Relaxed structures: IrSr on amorphous HfO2

The learned potential PET-MAD made the oxide and the electrode by melting and quenching. DFT then relaxed the atoms toward forces of 0.1 eV/Å.

A periodic stack of oxide and electrode (Hf42Ir17O84Sr17), relaxed in r2SCAN:
160
Lattice="10.5 0 0 0 10.5 0 0 0 24.4305" pbc="T T T"
O 3.629 1.521 0.031
Hf 8.57 0.85 0.053
O 10.328 10.09 0.056
O 8.698 2.93 0.211
Hf 4.199 5.742 0.22
Hf 5.327 0.515 0.61
O 7.216 9.965 0.822
O 1.087 2.175 0.912
Hf 7.092 6.927 0.998
O 0.233 7.784 1.171
O 4.585 9.43 1.448
O 3.594 4.286 1.528
O 0.631 4.674 1.533
O 5.808 5.624 1.618
O 3.242 6.872 1.683
O 1.907 10.086 1.666
O 9 0.717 2.114
O 8.717 6.308 2.167
Hf 0 9.639 2.17
O 5.949 1.178 2.444
Hf 2.107 3.261 2.362
Hf 3.185 8.711 2.593
Hf 0.239 6.316 2.652
O 6.784 7.967 2.724
Hf 7.222 9.93 2.957
O 3.165 1.724 3.142
Hf 4.276 5.57 3.243
O 9.129 8.684 3.354
O 1.296 8.015 3.522
O 0.728 2.573 3.742
O 2.402 4.759 3.807
O 0.154 0.13 3.983
Hf 9.269 2.012 4.049
O 7.91 3.398 3.978
O 4.967 3.661 4.098
Hf 8.065 6.7 4.133
Hf 4.919 1.591 4.225
O 3.902 7.505 4.216
O 6.136 5.943 4.445
O 9.947 5.915 4.381
O 2.975 9.915 4.358
O 5.735 10.138 4.47
O 8.154 0.379 4.623
Hf 1.855 1.058 4.726
Hf 6.594 3.999 5.385
O 7.947 8.206 5.435
Hf 9.673 9.386 5.385
Hf 2.04 8.424 5.521
O 3.241 2.184 5.684
Hf 3.14 4.24 5.697
O 6.192 2.028 5.88
Hf 4.84 6.82 5.939
O 9.809 2.474 5.965
O 8.075 5.292 6.029
O 0.242 7.868 6.216
Hf 6.764 10.054 6.225
O 1.185 10.239 6.213
Hf 9.932 4.407 6.622
O 1.486 4.78 6.629
O 4.914 4.876 6.678
O 3.185 7.55 6.91
O 5.931 8.267 6.923
O 8.659 10.053 7.008
Sr 8.236 7.303 7.772
Sr 10.177 1.116 8.056
Sr 1.585 6.487 8.619
Sr 6.295 2.052 8.855
Sr 4.81 8.782 9.042
Ir 9.369 4.372 9.094
Ir 9.569 6.62 10.364
Ir 8.811 2.222 10.519
Ir 7.692 8.249 10.718
Sr 1.117 3.395 10.875
Ir 7.855 0.088 11.431
Sr 7.237 4.823 11.496
Ir 3.323 7.515 11.487
Sr 0.353 9.742 11.452
Ir 1.05 6.543 11.87
Ir 5.708 7.693 12.008
Sr 4.228 10.476 12.391
Ir 9.245 2.544 12.998
Sr 3.684 5.034 13.157
Sr 9.036 7.394 13.318
Ir 0.348 4.69 13.401
Ir 6.734 9.462 13.624
Ir 8.952 0.183 13.819
Ir 2.339 8.296 13.786
Ir 8.472 4.574 14.335
Ir 6.426 5.901 14.307
Ir 4.691 7.718 14.42
Sr 6.747 2.096 14.774
Sr 0.985 2.038 14.891
Ir 0.451 9.518 15.001
Sr 1.066 6.353 15.808
Sr 7.729 8.227 16.169
Sr 3.919 9.61 16.534
Sr 5.206 5.434 16.953
O 5.419 1.362 17.392
O 0.68 1.677 17.433
Hf 0.147 10.138 17.425
O 8.624 10.312 17.643
O 3.337 3.616 17.742
O 0.459 4.953 17.878
O 6.044 9.029 17.944
O 7.6 6.607 18.247
Hf 6.895 0.259 18.377
Hf 1.462 3.218 18.369
O 10.43 7.861 18.482
Hf 9.488 5.982 18.799
Hf 4.559 2.398 18.894
O 4.827 6.775 18.943
O 1.818 9.678 18.903
O 2.701 1.799 19.341
O 5.375 4.273 19.438
O 8.796 4.181 19.516
Hf 6.481 7.775 19.485
O 6.783 1.871 19.594
Hf 1.342 7.942 19.958
O 4.772 0.442 20.058
O 2.39 6.209 20.166
Hf 7.113 3.714 20.275
O 7.156 9.775 20.263
O 0.847 3.381 20.368
Hf 2.877 0.135 20.453
O 9.774 0.518 20.475
Hf 4.307 5.841 20.612
O 10.445 6.165 20.62
O 8.248 7.416 20.667
O 3.097 8.695 21.004
O 3.318 4.115 21.216
Hf 9.925 2.279 21.316
O 5.457 7.424 21.315
Hf 8.948 9.312 21.313
O 0.439 8.781 21.523
O 5.33 2.515 21.625
Hf 1.428 4.985 21.634
Hf 6.371 0.78 21.673
O 7.92 2.518 21.821
O 7.124 5.02 21.791
O 2.531 1.152 22.18
Hf 8.913 6.158 22.229
O 9.887 4.209 22.384
O 8.091 0 22.631
Hf 4.233 8.316 22.733
Hf 3.709 2.858 22.776
O 3.41 6.353 22.765
O 5.186 10.137 22.881
O 0.031 1.712 23.119
O 0.524 6.233 23.142
O 9.029 8.006 23.069
O 1.957 3.853 23.338
Hf 7.121 3.732 23.471
O 2.358 9.11 23.61
O 5.123 4.121 23.713
Hf 0.525 8.138 23.661
O 6.621 1.699 23.888
Hf 1.758 0.609 24.14
O 7.986 5.555 24.056
O 5.459 7.349 24.142
Hf 0.106 3.643 24.3

A periodic stack of oxide and electrode (Hf42Ir17O84Sr17), relaxed in r2SCAN:
160
Lattice="10.5 0 0 0 10.5 0 0 0 24.0731" pbc="T T T"
O 9.155 7.636 0.1
Hf 4.922 3.099 0.228
O 4.222 1.178 0.392
O 6.819 2.02 0.492
O 0.731 5.618 0.492
Hf 2.388 7.252 0.694
O 9.061 10.003 0.843
O 3.495 9.01 1.118
O 9.43 2.895 1.51
O 6.523 6.498 1.496
Hf 5.272 8.191 1.46
O 1.881 0.758 1.608
Hf 10.348 1.046 1.63
O 3.368 3.283 1.591
O 6.244 9.953 1.713
Hf 10.264 4.702 1.937
O 5.666 3.905 1.992
O 3.616 6.288 1.981
O 1.219 8.015 2.108
Hf 9.651 8.198 2.142
O 9.005 6.154 2.303
Hf 3.631 1.361 2.465
Hf 7.202 2.611 2.458
O 10.361 10.029 3.033
Hf 3.872 4.653 3.081
O 8.238 1 3.171
O 5.656 1.419 3.228
O 8.003 8.362 3.197
O 1.197 4.822 3.3
Hf 7.131 6.486 3.49
O 5.638 8.112 3.498
O 7.953 4.133 3.644
O 0.372 2.036 3.7
Hf 6.674 10 3.804
Hf 1.597 9.162 3.944
O 3.112 0.075 4.011
O 3.311 2.685 3.999
O 10.459 7.581 4.142
O 5.459 5.323 4.258
Hf 9.621 0.72 4.788
Hf 1.495 3.215 4.883
O 2.506 7.779 4.956
Hf 1.194 6.323 5.116
O 2.949 4.925 5.159
O 8.197 6.379 5.241
O 8.218 9.855 5.199
Hf 8.52 4.237 5.546
O 0.455 9.865 5.547
O 5.676 10.441 5.58
Hf 3.838 1.099 5.756
O 8.805 2.243 5.84
O 0.091 4.503 5.758
Hf 9.082 8.142 6.038
Hf 4.994 4.967 6.201
O 1.982 1.937 6.292
O 4.608 2.8 6.594
O 6.863 4.271 6.602
O 0.295 7.127 6.698
O 5.035 6.825 6.851
O 3.604 10.027 6.95
Hf 5.303 8.827 7.106
Sr 6.846 1.656 7.387
Sr 1.526 9.141 7.776
Ir 8.305 8.625 8.432
Sr 2.634 2.924 8.636
Sr 10.008 5.874 8.635
Ir 6.274 9.642 9.325
Ir 4.142 0.324 9.759
Ir 10.17 8.565 9.957
Ir 2.028 5.824 10.206
Sr 8.811 0.666 10.8
Sr 4.253 7.625 10.761
Sr 6.377 3.733 11.344
Ir 3.562 2.03 11.405
Ir 3.369 4.373 11.573
Ir 5.749 0.554 11.712
Ir 0.778 7.298 11.712
Sr 8.035 7.766 11.87
Sr 1.785 10.151 12.129
Sr 0.227 4.343 12.183
Ir 4.177 5.793 13.395
Ir 7.291 0.996 13.578
Ir 6.59 5.691 13.775
Ir 9.116 9.881 13.78
Ir 2.566 7.534 13.867
Ir 0.039 7.853 14.041
Sr 4.482 2.762 14.201
Sr 5.411 9.162 14.234
Ir 7.738 3.488 14.532
Ir 8.959 5.958 14.662
Sr 10.3 1.672 14.996
Sr 1.46 5.309 15.548
Hf 7.001 1.89 16.298
Sr 5.339 6.426 16.413
O 4.84 1.975 16.549
Sr 8.626 8.542 16.501
O 6.169 8.96 16.699
Hf 8.293 4.758 16.836
Sr 1.978 8.639 16.945
O 8.82 1.444 17.072
O 1.39 1.889 17.086
Hf 3.28 1.659 17.672
O 6.875 3.411 17.792
O 1.63 6.066 17.89
O 7.44 6.325 17.93
O 9.862 4.025 18.035
O 4.313 4.937 18.042
O 0.143 10.028 18.037
O 3.555 10.287 17.982
O 4.087 7.671 18.163
Hf 10.31 1.569 18.343
Hf 5.323 9.361 18.366
O 9.559 7.383 18.896
O 6.441 0.417 19.123
Hf 0.055 5.571 19.073
Hf 5.472 3.714 19.191
Hf 3.226 6.202 19.17
O 3.73 2.474 19.415
O 1.659 8.101 19.706
Hf 10.294 9.091 19.779
Hf 7.683 6.941 19.921
O 9.346 0.642 19.977
O 0.968 2.225 19.997
O 6.154 8.355 19.993
O 6.621 5.118 20.112
O 1.469 5.17 20.449
O 3.99 4.699 20.561
O 9.134 5.429 20.701
Hf 7.403 0.954 20.782
O 6.332 2.696 20.865
O 3.961 7.226 20.993
O 8.684 8.634 21.046
Hf 2.518 3.184 21.093
O 0.69 9.938 21.43
O 8.753 2.607 21.503
Hf 2.158 8.133 21.649
Hf 7.622 4.215 21.654
Hf 0.008 1.564 21.76
O 0.208 7.387 21.888
O 6.724 6.764 21.961
Hf 5.452 8.565 21.989
O 2.408 1.484 22.139
O 6.195 0.001 22.164
O 0.74 3.489 22.29
Hf 4.406 5.615 22.348
O 3.611 9.459 22.297
O 8.673 0.305 22.531
Hf 0.278 5.437 22.501
O 2.363 6.318 22.807
O 3.626 3.831 22.907
Hf 9.863 9.11 22.892
O 6.116 4.586 23.181
O 8.809 5.08 23.244
O 4.618 7.183 23.648
O 1.411 8.825 23.606
Hf 2.525 0.193 23.682
O 0.429 0.82 23.69
Hf 7.49 6.537 23.834
O 6.636 8.578 23.769
Hf 7.197 0.073 24.044

A periodic stack of oxide and electrode (Hf42Ir17O84Sr17), relaxed in r2SCAN:
160
Lattice="10.5 0 0 0 10.5 0 0 0 24.4363" pbc="T T T"
Hf 2.989 7.387 0.03
Hf 3.463 0.051 0.232
O 5.989 0.789 0.33
Hf 0.953 4.828 0.278
O 1.48 0.834 0.377
Hf 6.746 9.337 0.621
O 9.676 5.955 0.729
O 7.135 5.317 0.769
O 8.46 8.125 0.939
O 4.253 6.145 1.146
O 8.025 2.513 1.293
O 1.637 6.442 1.42
Hf 10.437 7.995 1.368
O 2.834 8.936 1.406
Hf 10.343 1.466 1.474
O 10.368 3.594 1.473
O 4.995 3.021 1.569
O 2.675 3.96 1.553
Hf 6.023 6.683 1.846
Hf 8.57 4.437 2.008
O 10.106 9.961 2.118
O 4 0.609 2.156
O 5.58 8.633 2.204
Hf 6.298 1.731 2.389
O 7.345 10.476 2.417
O 1.478 1.74 2.695
Hf 3.076 5.688 2.939
Hf 3.39 2.432 2.968
O 7.487 6.015 3.166
Hf 3.905 9.234 3.314
O 7.19 3.451 3.427
O 10.278 7.601 3.378
O 9.555 1.602 3.513
O 4.921 6.373 3.608
O 2.651 7.579 3.634
Hf 8.708 10.176 3.842
O 4.186 4.074 3.991
O 9.444 4.62 4.022
O 5.215 1.533 4.095
O 2.27 10 4.33
O 1.862 4.998 4.442
Hf 0.978 1.131 4.516
Hf 6.043 4.983 4.606
Hf 8.674 6.819 4.615
O 2.614 2.266 4.895
Hf 1.204 8.294 4.855
O 8.014 8.617 4.862
Hf 8.504 2.851 5.061
O 4.783 8.943 5.094
O 10.391 9.929 5.171
O 7.766 0.941 5.277
O 0.065 2.505 5.671
Hf 0.26 4.714 5.657
O 7.214 6.104 5.765
O 6.614 3.332 5.892
Hf 3.257 3.98 5.946
O 10.335 6.738 5.894
Hf 5.727 1.483 6.209
O 4.583 5.557 6.199
O 2.368 7.818 6.427
Hf 4.35 7.673 6.521
O 9.075 4.093 6.651
O 4.219 2.624 6.974
O 1.659 4.44 7.112
Sr 8.279 9.402 7.355
Sr 7.086 4.816 7.888
Sr 10.446 2.501 8.192
Sr 1.051 6.862 8.293
Ir 6.095 0.331 8.437
Ir 5.033 8.45 8.936
Sr 3.628 1.649 9.239
Ir 7.005 2.255 9.937
Ir 6.973 7.282 9.866
Ir 0.737 10.193 10.169
Ir 9.095 8.64 10.265
Ir 8.937 0.795 10.378
Ir 3.072 8.875 10.358
Ir 9.272 6.098 10.49
Ir 9.281 3.599 10.572
Ir 6.958 4.766 10.812
Sr 4.025 5.817 10.759
Ir 0.889 7.688 10.965
Ir 0.644 2.062 11.252
Sr 6.103 10.094 11.444
Ir 5.262 3.004 11.568
Ir 2.633 0.328 11.845
Ir 2.801 2.988 12.175
Sr 0.715 5.079 12.623
Sr 7.461 6.842 12.875
Sr 10.168 9.779 12.919
Sr 8.01 2.537 13.082
Ir 4.395 1.37 13.379
Sr 3.068 8.415 13.484
Sr 1.841 1.784 14.841
Sr 4.742 4.151 14.86
Sr 5.646 0.036 15.853
Sr 9.527 6.539 16.334
Sr 9.327 0.048 17.054
O 4.288 4.354 17.593
O 8.768 8.346 17.696
O 1.015 6.429 17.753
O 9.445 4.687 18.042
O 6.437 6.345 17.97
O 0.962 10.037 17.995
O 5.876 9.453 18.13
O 1.474 2.735 18.204
O 6.925 2.821 18.311
O 3.352 7.854 18.396
Hf 4.812 2.626 18.553
Hf 0.9 4.611 18.652
Hf 1.376 8.184 18.712
Hf 7.565 4.787 18.766
Hf 4.431 5.977 18.81
Hf 7.287 8.111 18.925
O 3.604 1.077 19.228
Hf 1.245 1.099 19.306
O 9.702 1.353 19.337
Hf 4.281 9.494 19.349
O 2.747 5.288 19.824
O 5.665 4.832 19.923
O 8.2 6.449 19.941
Hf 7.794 1.787 19.981
O 5.26 7.707 20.121
O 2.213 9.507 20.161
O 7.817 9.599 20.239
O 0.542 7.545 20.45
O 5.688 2.017 20.451
O 7.955 3.698 20.529
O 0.372 4.558 20.552
O 1.942 1.949 21.104
O 4.786 10.04 21.262
Hf 9.681 6.08 21.369
Hf 3.979 1.512 21.491
Hf 6.379 4.475 21.805
Hf 2.171 4.648 21.795
O 7.917 1.238 21.897
O -0.001 10.297 21.944
O 4.086 3.747 21.997
Hf 1.362 8.714 22.016
Hf 5.131 8.111 22.139
Hf 8.535 9.68 22.115
O 3.115 7.602 22.347
O 8.245 5.226 22.53
O 9.32 7.786 22.465
O 5.831 6.222 22.605
O 2.513 10.364 22.711
O 0.7 5.788 22.768
Hf 0.991 1.379 22.948
O 6.943 8.588 22.959
O 1.406 3.362 23.244
O 6.205 3.27 23.414
O 3.745 1.858 23.616
O 2.935 5.306 23.687
Hf 7.641 1.765 23.857
O 9.769 1.881 23.901
Hf 7.854 6.755 23.89
O 1.09 8.264 24.039
O 4.568 8.923 24.017
O 8.298 10.364 24.057
Hf 4.216 3.71 24.24

A periodic stack of oxide and electrode (Hf42Ir17O84Sr17), relaxed in r2SCAN:
160
Lattice="10.5 0 0 0 10.5 0 0 0 24.2363" pbc="T T T"
O 9.756 0.447 0.189
O 5.107 0.6 0.227
Hf 5.9 4.622 0.235
O 9.291 8.465 0.211
Hf 3.455 1.934 0.4
Hf 3.708 7.236 0.43
O 1.49 1.493 0.718
Hf 7.675 7.222 0.736
O 9.26 2.972 1.096
O 5.671 7.923 1.139
O 7.467 10.477 1.105
O 9.547 6.117 1.231
O 1.965 6.464 1.308
O 3.389 9.017 1.414
O 4.42 5.619 1.519
Hf 7.447 2.055 1.679
O 7.089 5.524 1.815
Hf 5.405 9.862 1.819
O 3.131 3.227 1.912
O 5.782 3.272 1.938
O 0.887 9.601 1.872
Hf 9.338 9.702 2.061
O 3.748 0.872 2.356
O 7.901 8.286 2.546
Hf 9.371 4.565 2.568
Hf 2.639 5.011 2.655
O 0.758 3.917 2.759
O 6.178 0.994 3.146
Hf 2.454 10.05 3.097
O 8.994 0.733 3.261
O 8.048 3.184 3.253
Hf 5.617 5.286 3.318
Hf 4.422 2.623 3.52
O 4.871 9.298 3.741
O 9.894 8.863 3.989
O 3.705 6.177 4.075
O 1.435 0.937 4.159
O 8.658 5.724 4.159
O 1.073 6.114 4.4
Hf 0.832 2.867 4.522
O 2.788 3.684 4.53
Hf 8.034 7.649 4.455
O 6.166 6.924 4.629
O 5.942 3.805 4.659
O 2.519 8.801 4.785
Hf 5.843 0.19 5.059
Hf 9.245 0.159 5.201
O 4.288 1.371 5.238
Hf 7.909 3.178 5.247
Hf 4.449 7.826 5.222
Hf 0.691 8.059 5.358
O 7.59 9.415 5.354
O 9.822 2.006 5.717
Hf 2.487 5.422 5.737
O 7.383 1.338 5.805
Hf 9.912 5.375 5.882
O 9.289 7.337 6.061
O 0.993 4.037 6.303
O 4.965 9.377 6.442
O 0.246 9.739 6.368
O 3.893 6.515 6.661
O 8.492 4.342 6.828
O 1.134 6.66 6.829
Sr 2.647 0.165 6.852
Sr 10.242 2.807 8.323
Sr 10.361 8.326 8.61
Sr 6.439 9.52 8.689
Sr 3.456 6.655 9.081
Sr 7.41 5.015 9.594
Ir 1.058 0.703 10.069
Ir 2.726 9.41 10.211
Ir 9.185 0.322 10.255
Sr 3.925 2.171 10.308
Ir 1.295 7.488 10.987
Ir 6.883 0.858 11.098
Ir 8.732 2.684 11.063
Ir 10.404 5.42 11.058
Ir 5.619 7.343 11.186
Ir 2.352 4.833 11.294
Ir 4.907 9.682 11.317
Ir 0.775 2.888 11.448
Ir 4.773 4.965 11.471
Sr 8.573 8.155 11.946
Ir 6.468 3.191 12.284
Ir 8.876 4.513 12.795
Ir 6.732 5.694 12.886
Sr 1.957 10.441 12.855
Ir 5.228 1.02 13.065
Sr 8.516 1.311 13.682
Sr 3.362 3.471 13.742
Sr 0.94 6.517 13.784
Sr 5.259 8.089 14.02
Ir 8.489 6.404 14.657
Sr 6.443 4.68 16.015
Sr 10.003 3.993 16.104
Sr 4.98 0.708 16.279
Sr 8.765 8.853 16.426
O 9.299 1.479 16.676
O 0.543 9.224 17.623
O 1.158 2.777 17.697
O 6.024 2.362 17.843
Hf 0.338 0.874 17.945
O 8.239 3.941 17.872
Hf 7.999 1.973 18.199
O 2.081 6.073 18.237
O 6.153 5.844 18.255
O 4.012 8.217 18.283
O 3.895 0.857 18.507
O 3.798 4.211 18.545
Hf 0.505 7.433 18.521
O 6.439 9.775 18.465
Hf 4.219 6.274 18.594
O 8.878 7.606 18.659
O 9.006 10.473 18.877
Hf 1.734 4.181 19
Hf 8.04 5.65 19.085
O 10.204 5.369 19.324
Hf 4.688 2.565 19.393
Hf 4.581 9.71 19.373
Hf 7.753 8.988 19.774
O 1.019 0.749 19.873
O 7.667 1.798 20.212
O 2.817 2.802 20.291
O 1.108 7.842 20.283
O 7.228 7.038 20.484
O 4.072 6.521 20.645
Hf 9.664 1.024 20.694
O 8.098 4.537 20.846
O 5.882 9.109 20.938
O 3.139 9.541 20.927
O 1.566 4.757 20.981
O 4.597 1.063 21.057
O 5.392 3.623 21.079
Hf 2.407 1.071 21.335
O 8.819 9.746 21.377
Hf 10.085 4.836 21.486
Hf 2.533 7.683 21.595
Hf 7.156 2.894 21.831
O 9.441 2.658 22.053
Hf 3.385 4.354 22.127
Hf 5.986 7.112 22.069
O 9.997 6.579 22.268
O 0.6 0.669 22.375
Hf 5.057 10.244 22.54
O 6.912 0.834 22.561
O 2.226 2.725 22.814
O 4.302 8.237 22.889
O 4.837 5.702 23.038
O 2.457 6.05 23.009
O 3.038 0.253 23.219
O 6.888 8.582 23.256
Hf 8.246 10.017 23.312
O 7.18 6.011 23.431
O 1.526 8.282 23.354
O 0.252 4.484 23.522
O 4.406 3.405 23.677
Hf 0.094 2.498 23.856
O 7.114 3.114 23.886
Hf 0.454 6.486 24.032
Hf 1.218 10.12 24.1

A periodic stack of oxide and electrode (Hf42Ir17O84Sr17), relaxed in r2SCAN:
160
Lattice="10.5 0 0 0 10.5 0 0 0 24.0901" pbc="T T T"
Hf 0.583 0.989 0.019
Hf 9.774 8.438 -0.001
Hf 4.241 10.244 0.144
O 9.174 1.952 0.401
O 10.184 4.337 0.647
O 7.29 4.812 0.593
Hf 7.218 0.986 0.672
O 5.065 1.692 0.9
O 8.454 9.844 0.942
O 8.411 7.28 0.965
O 0.593 9.71 0.988
O 2.087 5.029 1.142
O 0.448 7.279 1.247
O 5.98 10.023 1.662
O 6.201 6.876 1.809
O 0.83 1.774 1.87
O 5.096 4.145 1.93
O 3.491 9.154 1.905
O 7.345 2.284 2.248
Hf 7.431 8.577 2.213
Hf 0.546 5.499 2.309
Hf 1.607 8.706 2.345
Hf 9.492 2.703 2.36
Hf 6.777 5.1 2.634
O 8.828 4.594 2.933
O 3.598 1.008 3.006
Hf 5.174 2.389 3.011
O 0.653 3.658 3.43
O 1.639 7.006 3.522
Hf 1.919 1.973 3.638
O 1.197 10.177 3.637
O 8.907 8.828 3.672
Hf 4.663 9.819 3.671
O 9.2 1.466 3.936
O 6.216 8.596 3.889
O 5.848 0.886 4.35
O 3.591 3.115 4.341
O 6.264 3.67 4.288
O 7.409 6.253 4.264
Hf 9.973 10.251 4.849
Hf 9.061 5.199 4.95
Hf 7.608 8.042 5.284
O 1.179 1.54 5.442
Hf 7.57 1.792 5.371
Hf 0.886 6.856 5.369
O 4.013 9.217 5.46
O 7.933 10.136 5.695
O 8.738 3.439 5.929
O 0.469 8.772 5.917
Hf 4.645 3.679 6.082
O 9.157 6.898 6.085
O 0.39 4.869 6.255
O 2.544 6.64 6.366
Hf 0.116 2.797 6.618
O 6.095 2.433 6.746
O 6.325 8.031 6.739
O 4.971 5.458 6.88
Hf 4.343 7.447 6.856
Sr 2.115 10.265 6.984
Sr 5.776 10.353 7.176
Ir 9.083 0.751 7.339
O 3.304 3.111 7.383
Sr 9.744 8.226 8.219
Sr 2.045 5.151 8.253
Sr 7.722 3.737 8.417
Ir 3.562 8.591 9.034
Ir 0.035 1.774 9.087
Sr 3.513 2.095 9.697
Ir 1.326 10.102 10.006
Ir 1.476 7.655 10.227
Sr 7.484 0.533 10.414
Ir 10.297 5.867 10.418
Sr 5.546 6.72 10.511
Ir 9.707 3.502 10.826
Ir 7.207 3.244 11.541
Ir 0.854 1.59 11.623
Sr 3.735 9.625 12.13
Sr 9.968 9.078 12.155
Ir 4.895 4.104 12.265
Sr 2.03 5.307 12.422
Ir 2.956 2.311 12.633
Ir 5.455 1.713 12.704
Ir 9.035 1.829 12.72
Sr 8.426 5.574 12.891
Ir 7.199 0.06 13.305
Ir 6.774 8.172 13.364
Ir 5.103 6.149 13.51
Sr 6.599 3.173 15.017
Sr 0.768 2.121 15.058
Ir 6.779 6.655 15.358
Sr 8.911 9.074 15.627
Sr 5.41 9.44 15.851
O 9.494 4.157 16.675
Sr 4.186 5.646 16.899
O 1.384 6.842 16.95
O 6.798 5.201 17.203
O 7.235 2.218 17.341
O 1.767 1.74 17.57
O 4.441 3.019 17.555
O 7.52 9.277 17.634
O 10.177 9.921 17.63
Hf 0.143 5.379 17.713
O 9.357 7.097 17.665
Hf 7.237 7.208 17.895
Hf 8.003 3.9 18.129
O 4.855 10.495 18.057
O 5.167 7.635 18.229
Hf 0.621 8.174 18.209
O 2.029 4.749 18.257
O 2.294 9.323 18.322
Hf 5.639 1.76 18.522
Hf 2.787 2.971 18.78
Hf 1.12 0.515 19.036
Hf 8.624 10.04 19.144
O 9.802 4.108 19.236
Hf 4.114 8.997 19.17
O 9.789 1.241 19.633
O 7.723 5.785 19.57
O 0.459 6.511 19.635
O 6.715 3.225 19.716
O 4.228 5.289 19.74
O 4.167 2.032 20.044
O 0.119 9.212 19.989
O 6.986 0.469 20.075
O 8.099 8.396 20.199
Hf 2.309 5.705 20.265
Hf 6.032 5.105 20.618
O 2.846 7.715 20.561
Hf 10.419 2.912 20.736
O 2.023 3.754 20.735
O 2.238 0.117 20.822
O 4.9 9.222 20.938
Hf 9.116 6.555 21.226
O 5.872 6.95 21.471
Hf 6.605 1.927 21.602
O 8.605 2.634 21.701
Hf 1.327 9.018 21.69
Hf 6.733 9.114 21.657
Hf 2.996 1.831 21.819
O 5.492 3.71 21.904
O 10.216 4.792 22.05
O 7.742 5.377 22.25
O 2.499 5.914 22.313
O 0.086 7.481 22.344
Hf 4.065 7.354 22.401
O 4.767 1.036 22.457
O 0.879 2.46 22.627
O 7.208 0.239 22.74
O 8.113 7.863 22.655
O 10.478 10.073 22.726
O 2.901 8.813 23.119
O 3.236 3.365 23.305
Hf 8.689 3.858 23.378
Hf 1.55 4.487 23.435
O 6.895 2.667 23.547
O 5.531 8.556 23.467
O 4.9 5.81 23.608
O 2.559 0.783 23.72
Hf 6.779 6.648 23.837
Hf 5.096 3.714 24.004
